Relaxed structures from a DFT study of an extra O atom in amorphous Al60Ti40

They can include metastable forms, forms that only their symmetry keeps from distorting, and reference structures, such as a clean host or a free molecule. Many lattices were held, and may come from another functional. Learned potentials proposed many of the starting structures, and made any amorphous part.

A cell of the glass with one added O atom (60 Al, 1 O and 40 Ti atoms), relaxed in r2SCAN:
101
Lattice="11.798 0.0492 0.2584 0.0473 12.0087 0.0142 0.26 0.0121 11.5591" pbc="T T T"
Ti 3.705 11.83 0.098
Ti 2.063 7.813 0.344
O 4.967 4.872 0.557
Al 0.137 5.709 0.607
Al 6.199 10.44 0.566
Al 0.677 0.436 0.767
Ti 5.021 2.93 0.773
Ti 2.854 4.795 1.134
Al 11.034 8.115 1.426
Al 8.381 6.666 1.512
Ti 8.649 9.348 1.497
Al 9.801 4.418 1.615
Al 1.049 9.903 1.619
Al 6.132 7.905 1.657
Al 3.86 9.705 1.89
Al 2.798 2.21 2.231
Ti 7.602 2.479 2.167
Al 7.987 11.878 2.183
Al 10.539 1.936 2.276
Ti 5.654 5.334 2.318
Ti 5.11 0.421 2.379
Al 3.583 7.044 2.533
Ti 10.602 11.221 2.53
Ti 0.645 3.924 2.734
Ti 0.977 6.815 2.904
Al 2.427 11.724 2.879
Al 6.434 9.999 3.236
Al 8.008 4.854 3.52
Ti 10.184 6.42 3.604
Al 5.417 2.887 3.724
Ti 3.227 4.478 3.807
Ti 2.169 9.065 3.912
Ti 7.608 7.578 4.049
Al 11.114 9.001 4.015
Ti 0.288 1.155 4.167
Al 8.754 10.247 4.271
Al 9.337 0.902 4.366
Ti 10.251 3.559 4.51
Al 4.967 8.041 4.62
Al 4.306 10.715 4.552
Ti 6.501 0.487 4.705
Ti 3.378 1.39 4.869
Al 5.801 5.487 4.898
Al 0.166 5.598 5.173
Al 2.584 6.797 5.15
Al 7.711 2.918 5.355
Al 1.391 3.252 5.518
Al 1.8 11.125 5.596
Ti 6.667 9.685 5.943
Ti 8.987 5.476 6.031
Al 9.403 8.238 6.073
Ti 0.557 8.318 6.142
Ti 10.747 10.961 6.111
Al 3.989 3.721 6.295
Ti 3.345 8.981 6.675
Ti 9.719 1.734 6.832
Ti 6.908 7.156 6.752
Al 4.949 11.628 6.821
Al 0.577 1.046 6.994
Al 4.344 6.299 7.049
Al 8.012 11.729 6.979
Al 6.408 4.52 7.231
Ti 6.126 1.907 7.372
Al 11.233 3.967 7.351
Ti 1.809 5.537 7.479
Al 3.126 1.649 7.682
Al 10.971 6.552 7.841
Al 1.105 10.295 8.1
Al 7.997 9.289 8.198
Al 5.428 8.761 8.302
Ti 8.765 3.876 8.38
Al 10.604 9.181 8.436
Al 10.594 11.768 8.844
Al 1.381 3.302 8.905
Al 8.549 6.481 8.947
Al 3.564 11.214 8.935
Ti 4.082 4.144 9.021
Al 8.243 1.198 9.16
Al 5.926 6.192 9.164
Al 3.169 7.522 9.158
Al 10.769 2.29 9.405
Ti 6.255 11.147 9.362
Ti 0.518 7.691 9.624
Ti 1.255 0.653 9.691
Al 4.791 1.453 9.749
Al 6.585 3.258 9.708
Ti 10.841 5.056 10.074
Al 2.035 5.47 10.25
Al 8.675 10.484 10.48
Ti 7.091 8.188 10.59
Al 2.034 10.108 10.591
Al 9.8 7.852 10.805
Al 4.56 9.267 10.761
Al 2.836 2.455 11.143
Al 8.948 3.095 11.142
Ti 11.304 10.214 11.222
Ti 7.214 5.19 11.322
Ti 4.75 6.677 11.426
Ti 10.04 0.576 11.554
Al 6.942 0.955 11.553
Ti 12.009 3.106 11.683

A cell of the glass after its guest was taken out (60 Al and 40 Ti atoms), relaxed in r2SCAN:
100
Lattice="11.798 0.0492 0.2584 0.0473 12.0087 0.0142 0.26 0.0121 11.5591" pbc="T T T"
Ti 2.174 7.692 0.41
Al 6.169 10.474 0.537
Al 0.662 0.426 0.768
Ti 4.846 3.031 0.825
Al 11.811 5.865 0.863
Ti 2.623 4.755 1.167
Al 6.166 7.76 1.392
Ti 8.556 9.339 1.381
Al 10.999 8.248 1.599
Al 1.16 9.864 1.579
Al 9.741 4.434 1.702
Al 8.517 6.698 1.723
Al 3.925 9.698 1.915
Al 2.574 2.123 2.149
Ti 5.918 5.093 2.094
Ti 7.551 2.554 2.205
Al 7.967 11.916 2.157
Al 10.483 1.941 2.278
Ti 5.038 0.468 2.416
Ti 10.603 11.169 2.421
Al 3.813 6.846 2.564
Ti 0.513 3.991 2.74
Ti 1.069 6.832 2.891
Al 2.375 11.676 2.925
Al 6.387 10 3.166
Ti 3.198 4.254 3.712
Al 8.014 4.904 3.723
Ti 10.223 6.529 3.736
Al 5.461 2.864 3.882
Ti 2.368 8.932 3.895
Ti 7.479 7.59 4.002
Ti 0.261 1.237 4.138
Al 11.344 9.206 4.124
Al 8.803 10.123 4.092
Al 9.331 0.874 4.362
Ti 10.26 3.523 4.587
Al 4.305 10.77 4.6
Ti 6.555 0.471 4.707
Al 5.548 5.584 4.699
Al 4.933 8.177 4.684
Ti 3.307 1.353 4.903
Al 2.673 6.648 5.12
Al 0.213 5.563 5.175
Al 7.73 2.893 5.439
Al 1.392 10.907 5.393
Al 1.384 3.231 5.602
Ti 6.776 9.745 5.847
Al 9.419 8.229 6.022
Ti 9.104 5.467 6.147
Ti 0.597 8.252 6.1
Ti 10.367 10.939 6.212
Al 3.975 3.75 6.287
Ti 6.893 7.185 6.626
Ti 3.25 8.941 6.685
Ti 9.701 1.73 6.854
Al 5.065 11.665 6.866
Al 0.571 0.951 6.964
Al 6.405 4.598 7.097
Al 4.363 6.329 7.08
Al 7.836 11.886 7.071
Al 11.201 3.96 7.381
Ti 6.08 2.05 7.471
Ti 1.821 5.511 7.512
Al 3.165 1.674 7.753
Al 11.093 6.55 7.831
Al 1.08 10.289 8.044
Al 8.07 9.452 8.074
Al 5.437 8.848 8.196
Ti 8.667 3.906 8.442
Al 10.591 9.119 8.489
Al 8.657 6.659 8.744
Al 1.344 3.257 8.896
Al 3.581 11.254 8.939
Al 10.557 11.762 8.852
Ti 4.099 4.212 9.043
Al 6.054 6.252 9.104
Al 8.158 1.284 9.249
Al 3.259 7.346 9.231
Al 10.734 2.294 9.422
Ti 6.241 11.172 9.414
Ti 0.585 7.68 9.601
Ti 1.216 0.591 9.684
Al 4.861 1.519 9.844
Al 6.539 3.515 10.007
Ti 10.82 5.071 10.031
Al 1.925 5.378 10.281
Ti 7.18 8.36 10.386
Al 2.096 9.93 10.497
Al 8.685 10.573 10.463
Al 4.629 9.074 10.804
Al 9.87 7.697 10.891
Al 2.788 2.458 11.069
Al 8.965 3.15 11.185
Ti 7.737 5.626 11.158
Ti 11.324 10.185 11.195
Ti 4.868 6.11 11.414
Ti 10.048 0.605 11.547
Al 6.858 1.054 11.618
Ti 3.87 11.787 11.647
Ti 11.985 3.125 11.709

A cell of the glass after its guest was taken out (60 Al and 40 Ti atoms), relaxed in r2SCAN:
100
Lattice="11.798 0.0492 0.2584 0.0473 12.0087 0.0142 0.26 0.0121 11.5591" pbc="T T T"
Ti 2.181 7.698 0.415
Al 6.172 10.471 0.531
Al 0.667 0.467 0.795
Ti 4.856 3.039 0.806
Al 11.807 5.874 0.859
Ti 2.632 4.765 1.18
Al 6.173 7.76 1.386
Ti 8.56 9.341 1.376
Al 11.009 8.261 1.599
Al 1.169 9.885 1.557
Al 9.737 4.44 1.702
Al 8.526 6.704 1.722
Al 3.927 9.694 1.912
Ti 5.911 5.096 2.095
Al 2.631 2.135 2.196
Ti 7.537 2.554 2.21
Al 7.97 11.916 2.155
Al 10.463 1.947 2.273
Ti 5.045 0.439 2.402
Ti 10.608 11.176 2.418
Al 3.818 6.856 2.568
Ti 0.507 3.977 2.712
Ti 1.073 6.827 2.89
Al 2.377 11.681 2.93
Al 6.387 9.995 3.163
Al 8.013 4.91 3.721
Ti 10.226 6.529 3.739
Al 5.41 2.857 3.84
Ti 3.154 4.296 3.757
Ti 2.365 8.94 3.889
Ti 7.473 7.588 4
Ti 0.259 1.244 4.129
Al 11.349 9.217 4.122
Al 8.805 10.118 4.084
Al 9.32 0.874 4.361
Ti 10.252 3.522 4.584
Al 4.308 10.76 4.599
Ti 6.535 0.476 4.7
Al 5.547 5.574 4.701
Al 4.932 8.171 4.702
Ti 3.316 1.333 4.928
Al 2.667 6.677 5.133
Al 0.235 5.543 5.162
Al 7.708 2.894 5.428
Al 1.375 10.905 5.387
Al 1.396 3.21 5.633
Ti 6.778 9.742 5.842
Al 9.419 8.231 6.018
Ti 9.11 5.463 6.145
Ti 0.588 8.256 6.096
Ti 10.356 10.938 6.21
Al 3.99 3.732 6.295
Ti 6.899 7.179 6.625
Ti 3.246 8.954 6.691
Ti 9.699 1.734 6.85
Al 5.065 11.658 6.865
Al 0.57 0.943 6.97
Al 6.408 4.594 7.106
Al 4.366 6.324 7.076
Al 7.832 11.89 7.063
Al 11.203 3.958 7.381
Ti 6.078 2.044 7.481
Ti 1.83 5.497 7.506
Al 3.161 1.673 7.763
Al 11.101 6.545 7.825
Al 1.073 10.291 8.04
Al 8.074 9.456 8.067
Al 5.443 8.843 8.192
Ti 8.673 3.904 8.439
Al 10.591 9.115 8.488
Al 8.663 6.657 8.745
Al 10.555 11.762 8.849
Al 1.346 3.251 8.902
Al 3.579 11.262 8.939
Ti 4.095 4.211 9.06
Al 6.056 6.254 9.105
Al 8.163 1.28 9.246
Al 3.263 7.334 9.232
Al 10.733 2.292 9.418
Ti 6.242 11.173 9.409
Ti 0.588 7.678 9.595
Ti 1.207 0.591 9.699
Al 4.852 1.521 9.857
Al 6.543 3.515 9.997
Ti 10.816 5.073 10.029
Al 1.92 5.374 10.285
Ti 7.187 8.359 10.382
Al 2.104 9.909 10.475
Al 8.69 10.569 10.458
Al 4.635 9.065 10.8
Al 9.875 7.703 10.892
Al 2.773 2.451 11.107
Al 8.962 3.147 11.185
Ti 7.743 5.628 11.159
Ti 11.336 10.196 11.189
Ti 4.867 6.11 11.413
Ti 10.05 0.602 11.541
Al 6.865 1.056 11.615
Ti 3.859 11.77 11.648
Ti 11.966 3.138 11.698

A cell of the glass with one added O atom (60 Al, 1 O and 40 Ti atoms), relaxed in r2SCAN:
101
Lattice="11.6232 -0.1235 -0.0009 -0.1249 11.9478 0.0285 -0.003 0.0276 11.9015" pbc="T T T"
Al 10.455 3.512 0.007
Al 3.681 2.162 0.128
Al 4.881 6.293 0.06
Ti 9.956 6.252 0.126
Al 8.438 1.639 0.693
Al 0.829 5.159 0.837
Al 7.717 4.526 1.085
Al 1.174 2.432 1.2
Ti 2.108 9.711 1.323
Al 4.207 -0.041 1.394
Ti 3.335 4.405 1.405
Al 4.853 8.977 1.432
Ti 5.939 2.383 1.615
Ti 7.863 9.009 1.625
Al 0.478 11.74 1.616
Al 2.889 7.153 1.693
Al 9.522 11.224 1.743
Al 10.847 8.781 1.823
Al 6.726 11.631 1.951
Al 10.258 4.58 2.439
Ti 10.53 1.676 2.595
Ti 5.829 6.45 2.578
Al 8.861 6.726 2.668
Al 3.311 2.069 2.872
Ti 0.486 6.712 3.049
Ti 0.996 3.845 3.398
Al 5.066 3.772 3.607
Al 3.647 10.54 3.587
Al 7.893 1.627 3.71
Al 6.083 9.597 3.692
Ti 7.639 4.577 3.874
Al 3.095 5.54 3.881
Al 1.592 8.947 3.889
Ti 11.407 10.717 4.043
Ti 5.393 0.834 4.213
Al 1.024 1.37 4.179
Ti 4.045 7.936 4.238
Ti 8.366 10.752 4.208
Al 10.103 8.41 4.38
Al 9.791 3.227 4.694
Ti 7.466 7.648 4.812
Ti 10.231 5.768 4.899
Al 10.06 0.717 5.054
Al 5.496 5.642 5.248
Al 3 0.153 5.478
Ti 3.008 3.152 5.451
Al 1.142 5.178 5.571
Ti 6.419 3.078 5.898
Ti 0.578 7.662 6.063
Ti 5.078 10.561 6.07
Al 2.876 9.187 6.335
Ti 7.495 0.598 6.428
Ti 0.131 2.95 6.438
Al 7.925 5.604 6.4
Ti 10.024 10.259 6.45
Al 0.66 0.102 6.504
Al 3.238 6.331 6.602
Al 5.415 7.832 6.604
Al 7.495 9.797 6.642
Al 4.779 1.233 6.915
Al 9.538 7.584 6.913
Ti 8.821 3.253 7.274
Al 10.931 5.314 7.432
Al 10.051 0.92 7.532
Al 0.701 9.691 7.64
Al 2.164 1.881 7.835
Al 4.396 3.942 7.756
Ti 1.825 4.594 8.213
Ti 2.993 11.278 8.295
Al 6.76 4.804 8.519
Ti 7.279 7.815 8.489
Al 6.613 2.192 8.637
Al 4.582 9.122 8.669
Al 2.04 7.472 8.775
Al 6.276 11.224 8.799
Al 9.048 10.088 9.022
Al 10.686 3.003 9.147
Al 9.173 5.701 9.23
Ti 4.755 6.537 9.223
Ti -0.043 11.745 9.162
Ti 10.898 7.909 9.277
Al 4.024 1.549 9.562
Ti 8.694 0.793 9.686
Al 1.405 9.785 10.135
O 0.741 1.272 10.25
Al 0.109 5.522 10.151
Ti 8.106 3.408 10.524
Ti 1.554 3.066 10.564
Ti 5.139 3.891 10.599
Al 2.773 5.511 10.711
Al 7.131 6.081 10.806
Al 4.311 10.828 10.837
Al 8.696 8.306 10.877
Ti 6.089 8.687 10.935
Ti 3.37 8.374 11.039
Ti 2.03 0.168 11.229
Ti 6.209 1.002 11.171
Ti 10.706 10.087 11.383
Ti 10.85 0.977 11.519
Al 7.959 10.87 11.485
Al 0.722 7.781 11.806

A cell of the glass after its guest was taken out (60 Al and 40 Ti atoms), relaxed in r2SCAN:
100
Lattice="11.6232 -0.1235 -0.0009 -0.1249 11.9478 0.0285 -0.003 0.0276 11.9015" pbc="T T T"
Al 3.719 2.169 0.138
Al 4.889 6.316 0.06
Ti 9.958 6.261 0.111
Al 8.453 1.649 0.664
Al 0.826 5.154 0.822
Al 1.175 2.402 1.126
Al 7.682 4.542 1.062
Ti 2.101 9.717 1.309
Ti 3.339 4.405 1.389
Al 4.846 8.964 1.442
Al 4.071 11.901 1.416
Ti 5.941 2.377 1.633
Ti 7.86 9.012 1.615
Al 0.49 11.754 1.632
Al 2.885 7.152 1.701
Al 9.533 11.235 1.735
Al 10.829 8.758 1.799
Al 6.727 11.623 1.931
Al 10.244 4.564 2.442
Ti 10.526 1.71 2.591
Ti 5.802 6.425 2.589
Al 8.84 6.707 2.657
Al 3.296 2.061 2.863
Ti 0.476 6.701 3.043
Ti 1.004 3.822 3.375
Al 5.037 3.748 3.636
Al 3.64 10.537 3.591
Al 7.877 1.6 3.694
Al 6.076 9.594 3.699
Ti 7.61 4.545 3.85
Al 3.095 5.529 3.873
Al 1.599 8.925 3.883
Ti 11.403 10.67 4.013
Ti 5.387 0.831 4.237
Al 1.027 1.337 4.155
Ti 8.361 10.737 4.188
Ti 4.045 7.928 4.251
Al 10.094 8.376 4.364
Al 9.675 3.194 4.781
Ti 7.461 7.641 4.813
Ti 10.221 5.737 4.894
Al 10.081 0.678 5.007
Al 5.494 5.639 5.26
Al 3.009 0.154 5.485
Ti 2.956 3.113 5.485
Al 1.134 5.188 5.552
Ti 6.421 3.084 5.931
Ti 0.564 7.673 6.078
Ti 5.082 10.562 6.093
Al 2.854 9.209 6.34
Ti 7.494 0.602 6.438
Ti 0.132 2.931 6.379
Al 7.924 5.574 6.387
Ti 10.038 10.229 6.408
Al 0.669 0.094 6.469
Al 3.227 6.343 6.6
Al 5.406 7.836 6.616
Al 7.513 9.801 6.606
Al 9.523 7.566 6.912
Al 4.759 1.246 6.952
Ti 8.831 3.261 7.416
Al 10.917 5.276 7.439
Al 10.041 0.886 7.477
Al 0.677 9.717 7.671
Al 4.376 3.956 7.776
Al 2.049 1.897 7.961
Ti 1.809 4.618 8.201
Ti 2.944 11.323 8.313
Al 6.754 4.819 8.524
Ti 7.261 7.889 8.491
Al 6.606 2.191 8.666
Al 4.553 9.148 8.677
Al 2.045 7.494 8.774
Al 6.386 11.143 8.866
Al 9.135 10.149 9.003
Al 10.868 2.749 9.197
Al 9.153 5.762 9.203
Ti 4.751 6.554 9.224
Ti 0.044 11.879 9.174
Ti 10.907 7.9 9.276
Al 4.029 1.583 9.575
Ti 8.738 0.851 9.688
Al 0.065 5.469 10.132
Al 1.421 9.808 10.142
Ti 1.642 3.063 10.528
Ti 8.156 3.455 10.491
Ti 5.162 3.917 10.624
Al 2.768 5.529 10.712
Al 7.137 6.128 10.8
Al 4.266 10.846 10.832
Al 8.706 8.348 10.863
Ti 6.08 8.743 10.939
Ti 3.361 8.37 11.049
Ti 2.001 0.224 11.201
Ti 6.208 0.974 11.183
Ti 10.746 10.128 11.374
Ti 10.882 0.961 11.524
Al 7.994 10.891 11.462
Al 0.726 7.775 11.793
Al 10.469 3.528 11.896

A cell of the glass after its guest was taken out (60 Al and 40 Ti atoms), relaxed in r2SCAN:
100
Lattice="11.6232 -0.1235 -0.0009 -0.1249 11.9478 0.0285 -0.003 0.0276 11.9015" pbc="T T T"
Al 10.472 3.499 0.009
Al 3.723 2.167 0.142
Al 4.886 6.336 0.058
Ti 9.956 6.267 0.112
Al 8.449 1.658 0.668
Al 0.831 5.157 0.825
Al 1.179 2.4 1.132
Al 7.687 4.538 1.059
Ti 2.105 9.719 1.309
Ti 3.352 4.412 1.387
Al 4.848 8.952 1.44
Al 4.071 11.901 1.417
Ti 5.939 2.376 1.641
Ti 7.857 9.008 1.603
Al 0.488 11.753 1.63
Al 2.877 7.153 1.697
Al 9.536 11.239 1.736
Al 10.824 8.759 1.795
Al 6.725 11.621 1.928
Al 10.24 4.562 2.448
Ti 10.522 1.724 2.594
Ti 5.802 6.402 2.589
Al 8.835 6.703 2.655
Al 3.299 2.062 2.864
Ti 0.472 6.703 3.046
Ti 1.001 3.82 3.38
Al 3.647 10.529 3.587
Al 7.879 1.587 3.683
Al 5.036 3.738 3.651
Al 6.079 9.589 3.696
Ti 7.61 4.535 3.845
Al 3.097 5.521 3.873
Al 1.613 8.915 3.88
Ti 11.413 10.653 4.008
Al 1.034 1.326 4.144
Ti 5.395 0.826 4.236
Ti 8.362 10.727 4.182
Ti 4.055 7.92 4.251
Al 10.092 8.369 4.361
Al 9.64 3.175 4.82
Ti 7.459 7.638 4.814
Ti 10.218 5.725 4.892
Al 10.095 0.662 4.994
Al 5.501 5.638 5.264
Al 3.015 0.15 5.477
Ti 2.943 3.107 5.49
Al 1.133 5.192 5.553
Ti 6.435 3.082 5.934
Ti 0.564 7.674 6.077
Ti 5.083 10.556 6.092
Al 2.856 9.206 6.336
Ti 7.504 0.603 6.442
Ti 0.136 2.932 6.366
Al 7.93 5.567 6.386
Ti 10.039 10.23 6.402
Al 0.676 0.096 6.464
Al 3.226 6.336 6.601
Al 5.404 7.836 6.616
Al 7.513 9.802 6.603
Al 4.764 1.243 6.949
Al 9.52 7.566 6.91
Al 10.913 5.277 7.437
Al 10.051 0.897 7.463
Ti 8.827 3.267 7.454
Al 0.676 9.717 7.669
Al 4.367 3.954 7.784
Al 2.036 1.902 7.977
Ti 1.799 4.62 8.202
Ti 2.942 11.325 8.307
Al 6.747 4.822 8.527
Ti 7.255 7.89 8.488
Al 6.599 2.195 8.672
Al 4.551 9.153 8.673
Al 2.046 7.499 8.765
Al 6.372 11.158 8.857
Al 9.126 10.148 8.997
Al 10.894 2.745 9.2
Al 9.146 5.773 9.202
Ti 4.755 6.561 9.225
Ti 0.043 11.879 9.167
Ti 10.906 7.895 9.278
Al 4.032 1.584 9.576
Ti 8.743 0.86 9.673
Al 0.054 5.461 10.137
Al 1.417 9.81 10.14
Ti 1.659 3.085 10.543
Ti 8.16 3.456 10.485
Ti 5.157 3.93 10.639
Al 2.759 5.555 10.717
Al 7.133 6.135 10.806
Al 4.258 10.853 10.83
Al 8.705 8.353 10.857
Ti 6.084 8.76 10.934
Ti 3.359 8.38 11.043
Ti 1.996 0.23 11.197
Ti 6.21 0.974 11.186
Ti 10.743 10.132 11.367
Ti 10.877 0.959 11.533
Al 8.005 10.901 11.458
Al 0.724 7.778 11.791

A cell of the glass with one added O atom (60 Al, 1 O and 40 Ti atoms), relaxed in r2SCAN:
101
Lattice="11.991 -0.2437 -0.1009 -0.2432 12.0765 0.072 -0.0909 0.0735 11.3782" pbc="T T T"
Ti 6.55 4.72 0.048
Ti 5.152 1.462 0.123
Al 0.562 5.981 0.156
Ti 10.708 9.805 0.566
Al 7.884 9.508 0.752
Al 0.761 3.175 0.861
Ti 2.814 7.449 0.889
Al 1.326 9.655 1.138
Al 5.364 10.834 1.191
Al 3.1 0.056 1.313
Ti 5.668 7.915 1.316
Al 8.275 6.446 1.513
Ti 0.276 0.467 1.598
Al 7.531 0.719 1.828
Al 4.527 5.466 1.841
Ti 11.305 7.256 1.8
Ti 10.128 1.912 1.918
Al 8.28 3.773 2.018
Al 10.85 4.577 1.982
Ti 3.055 2.728 2.198
Al 5.745 2.994 2.218
Al 9.504 11.313 2.523
Ti 1.854 5.342 2.556
Al 3.681 9.74 2.803
Al 9.346 8.559 3.014
Al -0.2 10.149 3.203
Ti 5.21 0.297 3.343
Al 0.364 2.971 3.346
Al 1.572 7.983 3.263
Ti 7.098 10.29 3.308
Ti 6.682 5.243 3.619
Al 2.043 0.687 3.712
Al 6.841 7.799 3.722
Ti 4.178 7.333 3.802
Al 9.34 6.013 3.947
Al 11.205 0.599 4.181
Al 4.119 4.661 4.282
Ti 9.694 3.208 4.444
Al 11.843 5.219 4.361
Ti 8.418 0.384 4.519
Al 6.936 2.67 4.545
O 6.266 11.371 4.7
Ti 11.422 7.935 4.894
Ti 4.039 2.071 5.032
Al 9.761 10.183 4.993
Ti 1.961 3.678 5.318
Al 2.145 6.464 5.389
Al 2.598 9.088 5.474
Ti 5.42 9.609 5.564
Al 3.217 11.622 5.709
Al 0.26 10.647 5.82
Al 5.735 6.7 5.898
Ti 8.414 7.864 5.872
Ti 6.019 0.443 6.172
Al 11.611 2.613 6.278
Ti 7.842 4.874 6.28
Al 1.435 1.049 6.383
Al 10.315 6.006 6.437
Ti 10.545 0.162 6.749
Al 8.37 2.145 6.698
Al 8.125 10.468 6.849
Al 5.696 3.17 6.928
Ti 3.683 5.037 7.082
Al 0.742 5.164 7.234
Ti 10.429 8.8 7.449
Al 0.955 8.158 7.455
Ti 3.779 7.749 7.551
Al 3.965 10.339 7.822
Ti 3.843 1.161 7.886
Al 6.552 8.398 7.92
Al 2.166 3.137 8.097
Ti 10.18 3.78 8.177
Ti 1.366 10.972 8.217
Al 5.946 5.748 8.36
Al 6.249 11.066 8.391
Ti 8.643 6.416 8.458
Al 9.09 0.875 8.918
Ti 0.145 1.454 8.875
Al 6.357 1.543 8.896
Al 7.669 3.903 8.901
Al 11.239 6.187 8.972
Al 10.773 10.83 9.152
Al 2.035 6.468 9.409
Al 4.631 3.476 9.482
Ti 8.414 9.725 9.505
Al 0.487 4.08 9.792
Al 2.791 9.136 9.978
Ti 0.216 8.745 10.124
Al 3.673 11.583 10.157
Ti 5.425 9.419 10.299
Al 4.518 6.755 10.369
Ti 2.418 1.827 10.516
Al 7.16 7.318 10.514
Al 10.528 2.389 10.655
Al 0.77 11.522 10.744
Al 6.926 11.831 10.738
Al 9.767 7.605 10.768
Ti 9.409 4.884 10.898
Ti 7.883 2.358 11.055
Ti 9.755 -0.023 11.292
Ti 2.841 4.572 11.328
